Relaxed structures: amorphous Hf45La39Zr16 oxide

A learned potential made each cell by melting and quenching, and DFT then relaxed it at 0 K.

A cell of the glass, with its volume free (Hf16La14O65Zr6), relaxed in r2SCAN+rVV10:
101
Lattice="11.4174 0 0 0 11.4174 0 0 0 11.4174" pbc="T T T"
O 1.71 5.232 0.135
O 0.731 2.446 0.41
O 8.176 8.532 0.529
Hf 4.806 9.348 0.57
La 8.627 10.731 0.675
Hf 2.781 6.828 0.757
La 1.712 0.276 1.052
Hf 0.219 4.281 1.106
O 5.359 3.546 1.279
O 10.92 6.306 1.345
Hf 8.956 6.925 1.384
O 4.601 7.506 1.371
O 3.414 1.671 1.531
O 6.137 10.342 1.629
La 7.696 2.983 1.785
O 3.114 9.811 1.848
O 10.794 11.357 1.823
O 9.968 3.484 1.955
O 7.599 5.623 2.006
O 2.111 6.979 2.706
O 9.792 7.992 2.934
O 6.116 1.395 2.975
Hf 4.404 2.647 2.983
O 0.671 4.594 3.111
O 8.394 10.748 3.175
Zr 0.134 6.776 3.394
Zr 2.775 8.847 3.595
Hf 6.39 10.974 3.568
Hf 10.248 0.373 3.654
O 3.676 4.274 3.717
Hf 10.584 3.505 3.926
O 6.787 3.762 3.917
O 7.24 7.641 3.903
O 0.762 8.648 3.916
O 9.05 1.996 3.964
O 9.617 5.438 4.074
Hf 7.464 5.574 4.135
O 0.235 1.742 4.166
O 4.768 9.844 4.223
O 3.484 1.443 4.396
Hf 8.868 8.931 4.476
O 10.279 10.329 4.984
O 3.661 7.725 5.09
O 2.259 10.262 5.098
O 5.719 6.033 5.214
Hf 5.696 8.088 5.204
O 7.138 9.719 5.262
La 3.047 5.428 5.445
O 0.528 6.384 5.416
O 5.859 0.542 5.593
Hf 3.856 11.374 5.573
La 7.505 2.377 5.774
O 10.745 3.786 5.945
O 9.68 7.827 5.916
O 8.055 5.216 6.15
La 0.511 9.104 6.183
Zr 10.111 5.752 6.304
La 1.091 2.069 6.484
O 5.933 3.618 6.978
O 2.97 3.59 7.07
O 6.292 7.876 7.129
O 3.17 0.971 7.192
Hf 6.179 5.635 7.245
O 0.013 0.011 7.297
O 8.189 0.8 7.348
La 6.562 10.506 7.475
O 4.267 5.984 7.619
O 4.251 10.154 7.612
Hf 4.535 2.542 7.989
O 9.99 5.854 8.284
O 1.635 6.546 8.518
O 1.653 9.657 8.501
O 0.789 2.869 8.625
O 5.966 1.233 8.794
La 3.609 7.901 8.811
O 9.253 2.815 9.033
O 7.152 5.785 9.012
Hf 2.965 11.24 8.976
Zr 11.238 10.617 9.055
Zr 8.039 1.164 9.341
La 2.54 4.534 9.313
O 10.285 8.873 9.339
O 7.808 10.505 9.546
O 3.318 1.748 9.554
O 4.828 3.742 9.589
La 7.873 8.119 9.57
Hf 8.858 4.708 9.682
O 1.176 0.279 10.122
O 9.981 0.524 10.143
Zr 11.118 2.306 10.079
La 0.053 6.973 10.055
O 5.597 8.455 10.326
O 3.844 6.192 10.513
O 10.683 4.313 10.652
O 3.916 10.739 10.692
O 9.044 6.434 10.825
O 7.615 3.952 11.016
O 1.966 8.162 11.069
La 5.02 1.722 11.157
La 5.84 5.441 11.303
O 7.454 1.206 11.408

A cell of the glass, with its volume free (Hf16La14O65Zr6), relaxed in r2SCAN+rVV10:
101
Lattice="11.1574 0 0 0 11.1574 0 0 0 11.1574" pbc="T T T"
O 4.898 9.257 0.411
Hf 8.42 5.306 0.605
O 8.264 10.112 0.597
La 4.712 4.027 0.707
La 0.707 3.913 1.12
O 7.134 7.022 1.099
Hf 3.069 9.838 1.109
O 7.623 2.072 1.15
O 1.096 10.418 1.185
La 0.658 7.708 1.252
La 6.221 0.201 1.372
O 10.43 1.758 1.402
O 2.52 2.321 1.408
Zr 5.218 7.518 1.733
O 9.731 6.541 1.785
Zr 8.448 8.457 1.762
O 3.096 8.129 2.196
O 1.306 5.764 2.259
O 3.876 0.015 2.362
O 4.753 5.526 2.413
Hf 11.034 0.222 2.46
O 6.612 9.142 2.457
O 8.079 4.588 2.552
Hf 8.759 2.52 2.673
O 10.358 9.307 2.759
O 4.923 2.747 2.906
O 9.111 0.501 3.152
O 10.394 3.743 3.245
Hf 3.257 1.761 3.282
O 1.031 1.289 3.692
O 8.456 7.676 3.72
Zr 9.631 5.681 3.845
La 2.937 6.1 3.83
O 5.195 7.465 3.846
La 6.174 4.442 4.069
O 7.611 2.417 4.338
O 2.444 3.47 4.303
O 6.473 11.053 4.363
Zr 6.508 8.879 4.531
Hf 10.062 8.93 4.749
Hf 0.484 3.086 4.821
O 0.368 5.159 5.023
Zr 8.433 0.482 5.104
O 3.689 0.98 5.202
O 0.829 8.459 5.187
O 8.326 5.075 5.269
O 8.261 9.562 5.43
O 10.015 7.042 5.522
O 9.91 2.075 5.59
O 4.602 5.256 5.611
O 10.409 10.772 5.639
O 4.955 9.448 5.811
O 2.808 7.237 5.933
Hf 5.437 0.407 6.051
O 6.664 7.389 6.124
La 2.558 9.738 6.162
Hf 0.771 6.675 6.506
O 1.058 2.579 6.721
La 3.434 3.411 6.682
Zr 4.712 7.087 6.69
O 7.429 0.677 6.833
Hf 8.382 6.59 6.78
O 5.53 2.366 6.903
La 7.931 3.172 7.069
Hf 10.863 0.964 7.181
O 1.921 5.266 7.548
O 1.355 11.042 7.565
O 10.302 5.686 7.718
O 4.759 11.04 7.926
O 7.393 5.382 7.997
O 9.042 8.069 7.951
O 9.882 2.542 8.217
O 0.763 7.87 8.18
O 3.685 8.469 8.152
O 4.803 5.925 8.328
O 3.585 2.349 8.758
La 0.465 3.92 8.806
O 9.986 11.119 8.775
Hf 5.517 1.554 9.021
O 7.261 2.435 9.164
O 6.235 8.28 9.211
Hf 10.321 7.068 9.304
La 8.205 9.677 9.369
Hf 4.713 9.634 9.463
Hf 6.385 6.27 9.628
La 2.771 6.511 9.577
La 0.879 10.124 9.651
O 6.264 10.999 9.946
O 0.808 1.748 10.048
O 8.501 6.579 10.152
La 9.158 1.777 10.396
O 0.468 5.988 10.438
O 3.158 10.941 10.387
Hf 2.739 1.865 10.528
O 2.542 4.04 10.578
O 10.349 8.641 10.592
O 2.241 8.465 10.787
O 6.741 4.681 10.877
O 4.875 1.864 10.956
O 4.735 6.466 11.001
O 9.756 3.981 11.064

A cell of the glass, with its volume free (Hf16La14O63Zr5), relaxed in r2SCAN+rVV10:
98
Lattice="11.1571 0 0 0 11.1571 0 0 0 11.1571" pbc="T T T"
O 8.797 0.253 0.09
O 8.315 3.004 0.059
O 2.807 7.091 0.129
O 2.684 3.488 0.192
O 5.661 6.247 0.175
Hf 3.876 5.252 0.579
O 8.176 5.469 0.587
La 4.463 8.885 0.673
Hf 10.144 9.854 0.702
O 6.264 10.748 0.733
La 4.054 1.421 1.008
O 10.455 2.195 1.102
O 0.282 4.696 1.066
Hf 7.42 1.399 1.24
O 5.261 3.963 1.338
O 0.782 9.075 1.264
Hf 9.526 4.155 1.432
O 1.679 0.878 1.484
Hf 1.201 2.833 1.519
La 1.022 6.854 2.014
O 9.08 8.647 2.041
O 3.209 5.79 2.414
O 5.825 1.566 2.527
La 7.515 6.816 2.479
O 3.827 10.68 2.502
O 8.35 2.859 2.626
Zr 1.808 10.377 2.626
O 10.647 10.776 2.676
O 8.165 0.263 2.785
O 5.559 8.294 2.831
O 2.757 2.92 2.891
O 9.503 5.455 3.006
Hf 9.829 1.498 3.113
O 2.631 8.345 3.242
O 0.169 2.914 3.358
Hf 4.229 6.959 3.675
La 5.93 10.623 3.66
O 5.862 5.748 3.821
O 11.076 7.876 3.899
Zr 9.605 9.34 3.939
La 5.592 3.373 4.06
O 0.998 5.439 4.365
Hf 1.813 3.612 4.52
O 1.54 10.901 4.576
O 8.604 7.378 4.658
Zr 10.29 6.097 4.841
O 7.866 9.762 4.94
O 9.673 1.236 5.064
O 3.657 3.755 5.294
O 5.677 1.043 5.476
O 3.61 6.866 5.503
La 1.746 8.443 5.541
O 10.593 9.744 5.753
O 1.285 2.222 5.874
Hf 0.146 0.509 6.089
La 3.352 0.929 6.231
O 3.547 9.742 6.177
O 9.666 4.795 6.326
Hf 7.468 8.057 6.251
O 6.326 3.762 6.35
La 7.93 0.446 6.518
O 11.048 7.067 6.616
O 6.012 9.265 6.674
La 4.437 5.243 7.078
O 6.871 6.352 7.134
Hf 7.929 4.427 7.379
O 1.409 11.009 7.49
O 9.982 0.385 7.699
O 8.425 8.606 7.827
O 1.875 5.371 7.918
Zr 4.442 9.288 7.9
O 8.227 2.573 8.005
O 3.585 2.916 8.017
Hf 10.91 5.562 8.057
O 4.162 7.295 8.276
La 10.621 9.092 8.294
O 4.002 0.109 8.432
La 5.75 2.109 8.502
O 7.063 0.174 8.673
O 9.01 5.552 8.785
O 2.28 8.93 8.788
O 0.126 3.759 8.964
O 6.442 4.487 9.104
Hf 2.173 3.585 9.235
Hf 2.406 6.943 9.294
O 0.329 7.002 9.365
La 7.316 6.958 9.518
Hf 2.044 10.944 9.482
La 10.064 1.794 9.614
O 3.516 5.139 9.721
O 1.549 1.704 9.762
O 5.848 8.903 9.802
Zr 7.327 10.226 10.233
O 0.087 10.503 10.161
O 8.886 8.871 10.465
O 6.012 2.141 10.807
O 3.322 10.582 10.966
Hf 6.665 4.188 11.063

A cell of the glass, with its volume free (Hf16La14O65Zr6), relaxed in r2SCAN+rVV10:
101
Lattice="11.2164 0 0 0 11.2164 0 0 0 11.2164" pbc="T T T"
La 1.312 1.464 0.011
Hf 5.223 3.025 0.045
O 10.295 8.507 0.15
O 3.777 1.576 0.339
O 4.704 7.74 0.394
O 5.334 10.374 0.36
O 1.738 8.003 0.525
O 7.172 3.125 0.634
Hf 9.713 10.459 0.734
Zr 3.536 9.164 1.148
O 10.554 6.036 1.21
O 8.136 0.444 1.297
Hf 8.908 7.186 1.331
O 7.898 9.011 1.286
O 10.806 0.804 1.516
O 7.77 5.479 1.509
O 2.065 5.078 1.654
La 4.299 5.941 1.92
O 4.956 3.498 2.031
Hf 6.579 10.438 2.143
O 1.645 2.027 2.288
O 2.26 10.567 2.259
O 10.603 9.728 2.458
La 0.708 7.484 2.598
O 3.076 7.785 2.747
O 6.178 1.052 2.824
Zr 6.926 3.954 2.799
O 4.77 9.856 2.812
La 3.921 1.257 2.986
Hf 0.609 0.115 3.109
Hf 1.504 3.831 3.163
O 8.572 3.153 3.34
O 9.461 7.509 3.367
O 7.656 10.118 3.905
O 3.082 3.234 4.104
O 7.393 5.489 4.055
O 11.205 3.161 4.242
Hf 9.5 9.371 4.181
O 4.807 5.519 4.316
O 0.949 5.665 4.281
O 10.167 0.363 4.405
La 7.899 1.296 4.515
O 0.612 9.367 4.573
La 3.372 9.005 4.681
O 6.113 2.997 4.827
O 1.668 0.732 4.934
La 9.551 4.886 4.891
O 5.595 8.03 5.342
Hf 4.38 3.914 5.446
Hf 6.37 6.239 5.584
O 4.295 11.003 5.626
Zr 11.112 1.766 5.718
O 9.389 9.467 6.143
O 9.356 2.756 6.207
Hf 1.34 6.001 6.21
O 2.808 7.401 6.332
O 8.173 6.262 6.466
O 0.028 7.53 6.514
O 2.728 4.547 6.598
Hf 0.249 9.518 6.626
La 6.298 9.745 6.614
Hf 2.835 0.685 6.711
O 7.504 0.442 6.808
O 4.145 2.323 6.803
O 5.596 4.858 6.948
O 10.99 4.983 6.991
O 1.338 2.291 7.117
O 10.737 0.279 7.16
O 2.149 10.022 7.193
La 6.591 2.494 7.714
La 9.532 7.101 8.151
O 7.842 9.109 8.245
Zr 9.045 10.811 8.164
Hf 2.826 3.374 8.292
La 3.347 8.084 8.439
La 10.405 3.244 8.509
O 10.599 9.285 8.539
O 5.557 7.279 8.589
O 5.016 10.07 8.67
O 3.009 1.158 8.807
O 8.624 1.616 8.789
O 3.244 5.491 9.007
Zr 5.289 5.376 9.079
O 1.165 7.443 9.139
O 4.657 3.302 9.206
O 7.25 4.294 9.268
O 1.352 3.416 9.731
O 10.074 5.255 9.668
Hf 4.332 0.157 10.016
O 6.119 1.414 10.071
O 8.522 10.739 10.213
La 6.679 8.717 10.252
Zr 0.703 9.081 10.267
O 2.752 10.07 10.502
O 11.185 10.953 10.517
O 8.15 6.828 10.59
La 1.055 5.663 10.691
Hf 8.069 1.535 10.79
O 9.54 2.961 10.828
Hf 8.414 4.731 10.849
O 5.194 5.038 11.085
